Relaxed surfaces of LaZnAsO (P4/nmm)

Miller indices refer to the conventional cell with roughly a = 4.1 Å, c = 9.0 Å. A slab's termination, or an adsorbate's site, needn't be the most stable one. Unless it was free, the lattice is the bulk crystal's, which may come from another functional.

A (102) slab (6 As, 6 La, 6 O and 6 Zn atoms), relaxed in RPBE:
24
Lattice="4.1521 0 0 0 12.4591 0 0 0 23.3784" pbc="T T F"
O 3.114 8.978 7.94
Zn 3.114 2.748 8.097
As 3.114 0.21 8.257
As 1.038 4.007 8.651
La 3.114 6.747 8.673
La 1.038 9.876 8.685
Zn 1.038 1.285 9.339
O 1.038 7.616 9.403
Zn 3.114 12.451 10.858
O 3.114 6.258 10.959
As 3.114 9.896 11.386
La 3.114 3.915 11.573
La 1.038 7.166 11.806
As 1.038 1.185 11.993
O 1.038 4.823 12.419
Zn 1.038 11.09 12.52
O 3.114 3.466 13.976
Zn 3.114 9.797 14.04
La 3.114 1.205 14.693
La 1.038 4.335 14.706
As 3.114 7.074 14.728
As 1.038 10.871 15.122
Zn 1.038 8.333 15.282
O 1.038 2.103 15.439

A (102) slab with C added as an adsorbate (12 As, 1 C, 12 La, 12 O and 12 Zn atoms), relaxed in RPBE with the first 26 atoms held:
49
Lattice="8.3042 0 0 0 12.4591 0 0 0 23.3784" pbc="T T F"
O 3.114 8.978 6.69
O 7.266 8.978 6.69
Zn 3.114 2.748 6.847
Zn 7.266 2.748 6.847
As 3.114 0.21 7.007
As 7.266 0.21 7.007
As 1.038 4.007 7.401
As 5.19 4.007 7.401
La 3.114 6.747 7.423
La 7.266 6.747 7.423
La 1.038 9.876 7.435
La 5.19 9.876 7.435
Zn 1.038 1.285 8.089
Zn 5.19 1.285 8.089
O 1.038 7.616 8.153
O 5.19 7.616 8.153
Zn 3.114 12.451 9.608
Zn 7.266 12.451 9.608
O 3.114 6.258 9.709
O 7.266 6.258 9.709
As 3.114 9.896 10.136
As 7.266 9.896 10.136
La 3.114 3.915 10.323
La 7.266 3.915 10.323
La 1.038 7.166 10.556
La 5.19 7.166 10.556
As 1.019 1.261 10.68
As 5.185 1.158 10.751
O 1.027 4.831 11.17
O 5.168 4.824 11.174
Zn 5.139 11.062 11.294
Zn 1.103 11.199 11.283
O 3.087 3.448 12.712
O 7.246 3.435 12.713
Zn 7.145 9.521 12.678
Zn 3.042 9.754 12.849
C 1.657 11.197 13.296
La 3.021 1.095 13.388
La 7.235 1.149 13.446
La 1.017 4.279 13.448
As 7.14 7.009 13.431
La 5.165 4.243 13.456
As 2.896 7.149 13.544
As 5.295 10.756 13.888
Zn 5.053 8.23 14.073
O 5.201 2.041 14.173
O 1.007 2.059 14.178
Zn 0.833 8.262 14.425
As 0.386 10.725 14.608

A (102) slab with C added as an adsorbate (12 As, 1 C, 12 La, 12 O and 12 Zn atoms, net moment 1 μB), relaxed in RPBE with the first 26 atoms held:
49
Lattice="8.3042 0 0 0 12.4591 0 0 0 23.3784" pbc="T T F"
O 3.114 8.978 6.69
O 7.266 8.978 6.69
Zn 3.114 2.748 6.847
Zn 7.266 2.748 6.847
As 3.114 0.21 7.007
As 7.266 0.21 7.007
As 1.038 4.007 7.401
As 5.19 4.007 7.401
La 3.114 6.747 7.423
La 7.266 6.747 7.423
La 1.038 9.876 7.435
La 5.19 9.876 7.435
Zn 1.038 1.285 8.089
Zn 5.19 1.285 8.089
O 1.038 7.616 8.153
O 5.19 7.616 8.153
Zn 3.114 12.451 9.608
Zn 7.266 12.451 9.608
O 3.114 6.258 9.709
O 7.266 6.258 9.709
As 3.114 9.896 10.136
As 7.266 9.896 10.136
La 3.114 3.915 10.323
La 7.266 3.915 10.323
La 1.038 7.166 10.556
La 5.19 7.166 10.556
As 5.185 1.165 10.747
As 1.019 1.267 10.677
O 1.024 4.832 11.176
O 5.17 4.822 11.175
Zn 1.078 11.191 11.245
Zn 5.151 11.068 11.279
O 3.082 3.439 12.712
O 7.244 3.426 12.713
Zn 7.127 9.579 12.723
Zn 3.064 9.788 12.83
C 1.599 11.176 13.249
La 3.027 1.094 13.382
La 7.224 1.142 13.424
La 1.013 4.267 13.449
La 5.161 4.242 13.457
As 7.115 6.986 13.462
As 2.943 7.123 13.49
As 5.194 10.794 13.892
Zn 5.057 8.261 14.079
O 1.003 2.038 14.168
O 5.193 2.033 14.162
Zn 0.854 8.161 14.309
As 0.377 10.626 14.57

A (102) slab with C added as an adsorbate (12 As, 1 C, 12 La, 12 O and 12 Zn atoms), relaxed in RPBE with the first 26 atoms held:
49
Lattice="8.3042 0 0 0 12.4591 0 0 0 23.3784" pbc="T T F"
O 3.114 8.978 6.69
O 7.266 8.978 6.69
Zn 3.114 2.748 6.847
Zn 7.266 2.748 6.847
As 3.114 0.21 7.007
As 7.266 0.21 7.007
As 1.038 4.007 7.401
As 5.19 4.007 7.401
La 3.114 6.747 7.423
La 7.266 6.747 7.423
La 1.038 9.876 7.435
La 5.19 9.876 7.435
Zn 1.038 1.285 8.089
Zn 5.19 1.285 8.089
O 1.038 7.616 8.153
O 5.19 7.616 8.153
Zn 3.114 12.451 9.608
Zn 7.266 12.451 9.608
O 3.114 6.258 9.709
O 7.266 6.258 9.709
As 3.114 9.896 10.136
As 7.266 9.896 10.136
La 3.114 3.915 10.323
La 7.266 3.915 10.323
La 1.038 7.166 10.556
La 5.19 7.166 10.556
As 1.074 1.147 10.771
As 5.255 1.25 10.761
O 1.056 4.836 11.16
O 5.214 4.845 11.163
Zn 1.035 11.019 11.4
Zn 4.619 11.454 11.584
Zn 3.307 9.339 12.565
O 7.301 3.516 12.719
Zn 6.975 9.734 12.657
O 3.148 3.553 12.756
C 3.791 11.177 13.441
La 7.328 1.299 13.528
La 1.066 4.407 13.459
La 5.234 4.394 13.455
As 7.444 7.155 13.502
La 3.169 1.295 13.612
As 3.288 7.06 13.554
As 1.786 10.924 13.987
Zn 1.182 8.449 14.075
O 1.002 2.213 14.281
O 5.281 2.198 14.266
Zn 5.366 8.263 14.391
As 5.48 10.751 14.548

A (102) slab with C added as an adsorbate (12 As, 1 C, 12 La, 12 O and 12 Zn atoms), relaxed in RPBE with the first 26 atoms held:
49
Lattice="8.3042 0 0 0 12.4591 0 0 0 23.3784" pbc="T T F"
O 3.114 8.978 6.69
O 7.266 8.978 6.69
Zn 3.114 2.748 6.847
Zn 7.266 2.748 6.847
As 3.114 0.21 7.007
As 7.266 0.21 7.007
As 1.038 4.007 7.401
As 5.19 4.007 7.401
La 3.114 6.747 7.423
La 7.266 6.747 7.423
La 1.038 9.876 7.435
La 5.19 9.876 7.435
Zn 1.038 1.285 8.089
Zn 5.19 1.285 8.089
O 1.038 7.616 8.153
O 5.19 7.616 8.153
Zn 3.114 12.451 9.608
Zn 7.266 12.451 9.608
O 3.114 6.258 9.709
O 7.266 6.258 9.709
As 3.114 9.896 10.136
As 7.266 9.896 10.136
La 3.114 3.915 10.323
La 7.266 3.915 10.323
La 1.038 7.166 10.556
La 5.19 7.166 10.556
As 5.196 1.196 10.731
As 1.045 1.168 10.76
O 5.197 4.79 11.134
O 1.041 4.864 11.179
Zn 1.054 11.08 11.284
Zn 5.195 11.119 11.264
O 3.125 3.446 12.721
O 7.268 3.457 12.727
Zn 7.329 9.791 12.745
Zn 3.134 9.789 12.803
As 3.256 7.062 13.334
La 5.207 4.297 13.441
As 7.006 7.154 13.395
La 3.138 1.189 13.465
La 7.296 1.199 13.46
La 1.063 4.31 13.501
As 1.104 10.778 13.914
As 5.273 11.061 13.857
Zn 5.22 8.643 14.033
O 1.056 2.04 14.219
O 5.204 2.094 14.202
C 1.844 6.684 14.486
Zn 0.755 8.345 14.5

A (102) slab with C added as an adsorbate (12 As, 1 C, 12 La, 12 O and 12 Zn atoms, net moment 1 μB), relaxed in RPBE with the first 26 atoms held:
49
Lattice="8.3042 0 0 0 12.4591 0 0 0 23.3784" pbc="T T F"
O 3.114 8.978 6.69
O 7.266 8.978 6.69
Zn 3.114 2.748 6.847
Zn 7.266 2.748 6.847
As 3.114 0.21 7.007
As 7.266 0.21 7.007
As 1.038 4.007 7.401
As 5.19 4.007 7.401
La 3.114 6.747 7.423
La 7.266 6.747 7.423
La 1.038 9.876 7.435
La 5.19 9.876 7.435
Zn 1.038 1.285 8.089
Zn 5.19 1.285 8.089
O 1.038 7.616 8.153
O 5.19 7.616 8.153
Zn 3.114 12.451 9.608
Zn 7.266 12.451 9.608
O 3.114 6.258 9.709
O 7.266 6.258 9.709
As 3.114 9.896 10.136
As 7.266 9.896 10.136
La 3.114 3.915 10.323
La 7.266 3.915 10.323
La 1.038 7.166 10.556
La 5.19 7.166 10.556
As 5.189 1.246 10.693
As 1.035 1.156 10.761
O 1.02 4.814 11.145
O 5.183 4.832 11.158
Zn 5.216 11.163 11.188
Zn 1.031 11.077 11.318
O 3.106 3.415 12.684
O 7.257 3.49 12.723
Zn 7.306 9.599 12.748
Zn 2.97 9.559 12.781
La 3.153 1.214 13.445
La 7.307 1.265 13.442
La 1.041 4.325 13.447
As 2.915 6.815 13.443
La 5.158 4.348 13.452
As 7.139 7.066 13.485
As 5.603 11.212 13.781
As 0.992 10.742 13.906
Zn 0.968 8.198 14.119
O 1.066 2.087 14.202
O 5.17 2.156 14.199
C 4.413 9.863 14.153
Zn 4.961 7.966 14.27

A (102) slab with C added as an adsorbate (12 As, 1 C, 12 La, 12 O and 12 Zn atoms, net moment 2 μB), relaxed in RPBE with the first 26 atoms held:
49
Lattice="8.3042 0 0 0 12.4591 0 0 0 23.3784" pbc="T T F"
O 3.114 8.978 6.69
O 7.266 8.978 6.69
Zn 3.114 2.748 6.847
Zn 7.266 2.748 6.847
As 3.114 0.21 7.007
As 7.266 0.21 7.007
As 1.038 4.007 7.401
As 5.19 4.007 7.401
La 3.114 6.747 7.423
La 7.266 6.747 7.423
La 1.038 9.876 7.435
La 5.19 9.876 7.435
Zn 1.038 1.285 8.089
Zn 5.19 1.285 8.089
O 1.038 7.616 8.153
O 5.19 7.616 8.153
Zn 3.114 12.451 9.608
Zn 7.266 12.451 9.608
O 3.114 6.258 9.709
O 7.266 6.258 9.709
As 3.114 9.896 10.136
As 7.266 9.896 10.136
La 3.114 3.915 10.323
La 7.266 3.915 10.323
La 1.038 7.166 10.556
La 5.19 7.166 10.556
As 1.036 1.206 10.726
As 5.193 1.208 10.725
O 1.02 4.829 11.16
O 5.208 4.83 11.161
Zn 1.036 11.11 11.244
Zn 5.194 11.113 11.246
O 3.115 3.445 12.697
O 7.266 3.479 12.715
Zn 7.268 9.763 12.78
Zn 3.118 10.053 12.934
As 3.113 6.703 13.196
La 7.267 1.197 13.436
La 3.116 1.202 13.451
La 1.027 4.294 13.462
La 5.202 4.296 13.464
As 7.265 7.291 13.784
As 0.953 11.096 13.832
As 5.285 11.093 13.833
O 1.042 2.123 14.211
O 5.189 2.124 14.211
C 3.112 8.283 14.194
Zn 1.058 8.619 14.411
Zn 5.165 8.614 14.415

A (102) slab (12 As, 12 La, 12 O and 12 Zn atoms), relaxed in RPBE with the first 26 atoms held:
48
Lattice="8.3042 0 0 0 12.4591 0 0 0 23.3784" pbc="T T F"
O 3.114 8.978 6.69
O 7.266 8.978 6.69
Zn 3.114 2.748 6.847
Zn 7.266 2.748 6.847
As 3.114 0.21 7.007
As 7.266 0.21 7.007
As 1.038 4.007 7.401
As 5.19 4.007 7.401
La 3.114 6.747 7.423
La 7.266 6.747 7.423
La 1.038 9.876 7.435
La 5.19 9.876 7.435
Zn 1.038 1.285 8.089
Zn 5.19 1.285 8.089
O 1.038 7.616 8.153
O 5.19 7.616 8.153
Zn 3.114 12.451 9.608
Zn 7.266 12.451 9.608
O 3.114 6.258 9.709
O 7.266 6.258 9.709
As 3.114 9.896 10.136
As 7.266 9.896 10.136
La 3.114 3.915 10.323
La 7.266 3.915 10.323
La 1.038 7.166 10.556
La 5.19 7.166 10.556
As 1.035 1.193 10.746
As 5.187 1.193 10.746
O 1.037 4.825 11.169
O 5.189 4.825 11.169
Zn 1.036 11.101 11.269
Zn 5.187 11.103 11.276
O 3.113 3.471 12.726
O 7.265 3.471 12.726
Zn 3.109 9.799 12.783
Zn 7.26 9.812 12.788
La 3.108 1.212 13.446
La 7.26 1.212 13.446
La 1.037 4.342 13.456
La 5.19 4.342 13.457
As 3.107 7.082 13.46
As 7.261 7.08 13.463
As 1.033 10.884 13.871
As 5.181 10.882 13.875
Zn 1.028 8.344 14.026
Zn 5.184 8.342 14.026
O 1.038 2.113 14.192
O 5.191 2.113 14.191
